Relaxed surfaces of HgGa2Te4 (I-4)

Miller indices refer to the conventional cell with roughly a = 6.1 Å, c = 11.9 Å. A slab's termination, or an adsorbate's site, needn't be the most stable one. Unless it was free, the lattice is the bulk crystal's, which may come from another functional.

A (100) slab (8 Ga, 4 Hg and 16 Te atoms), relaxed in r2SCAN+rVV10:
28
Lattice="6.1486 0 0 0 11.783 0 0 0 26.8974" pbc="T T F"
Te 1.167 7.181 6.972
Te 4.667 10.39 7.235
Ga 0.021 8.771 8.597
Hg 2.805 6.561 8.988
Ga 3.447 11.345 9.211
Te 4.575 1.684 10.158
Te 1.476 4.266 10.332
Te 1.603 10.058 10.39
Te 4.745 7.603 10.579
Hg 6.141 0.042 11.915
Ga 3.068 2.953 11.942
Ga 0.024 5.809 11.866
Te 1.523 7.495 13.269
Te 4.422 10.144 13.437
Te 4.801 4.252 13.46
Te 1.551 1.604 13.629
Hg 3.082 5.934 14.983
Ga 0.006 8.844 14.955
Ga 3.05 11.701 15.031
Te 4.478 1.712 16.318
Te 1.471 4.167 16.508
Te 1.598 10.158 16.565
Te 4.648 7.575 16.74
Ga 5.776 5.453 17.686
Hg 0.269 0.669 17.91
Ga 3.054 2.879 18.301
Te 4.556 4.498 19.662
Te 1.908 1.29 19.925

A (100) slab (12 Ga, 6 Hg and 24 Te atoms), relaxed in r2SCAN+rVV10 with the first 16 atoms held:
42
Lattice="6.1486 0 0 0 11.783 0 0 0 33.046" pbc="T T F"
Te 4.782 4.252 13.443
Te 4.441 10.143 13.454
Te 1.542 1.64 13.619
Ga 3.074 0 14.986
Hg 3.074 5.891 14.986
Ga 0 8.837 14.986
Te 4.606 1.64 16.353
Te 1.367 4.252 16.528
Te 1.707 10.143 16.518
Te 4.617 7.531 16.693
Hg 0 0 18.06
Ga 3.074 2.946 18.06
Ga 0 5.891 18.06
Te 1.532 7.531 19.427
Te 4.782 4.252 19.592
Te 4.441 10.143 19.603
Te 1.161 7.193 6.973
Te 4.662 10.391 7.23
Ga 0.014 8.779 8.601
Hg 2.807 6.572 8.982
Ga 3.441 11.345 9.204
Te 4.57 1.681 10.153
Te 1.46 4.284 10.318
Te 1.603 10.062 10.396
Te 4.736 7.615 10.584
Hg 6.139 0.044 11.913
Ga 3.058 2.97 11.917
Ga 0.021 5.823 11.87
Te 1.517 7.495 13.283
Te 1.558 1.604 19.763
Hg 3.084 5.935 21.133
Ga 0.017 8.861 21.129
Ga 3.053 11.715 21.176
Te 4.487 1.723 22.462
Te 1.471 4.17 22.65
Te 1.615 10.176 22.728
Te 4.653 7.572 22.893
Ga 5.782 5.454 23.842
Hg 0.268 0.681 24.064
Ga 3.061 2.887 24.445
Te 4.561 4.5 25.816
Te 1.914 1.301 26.073
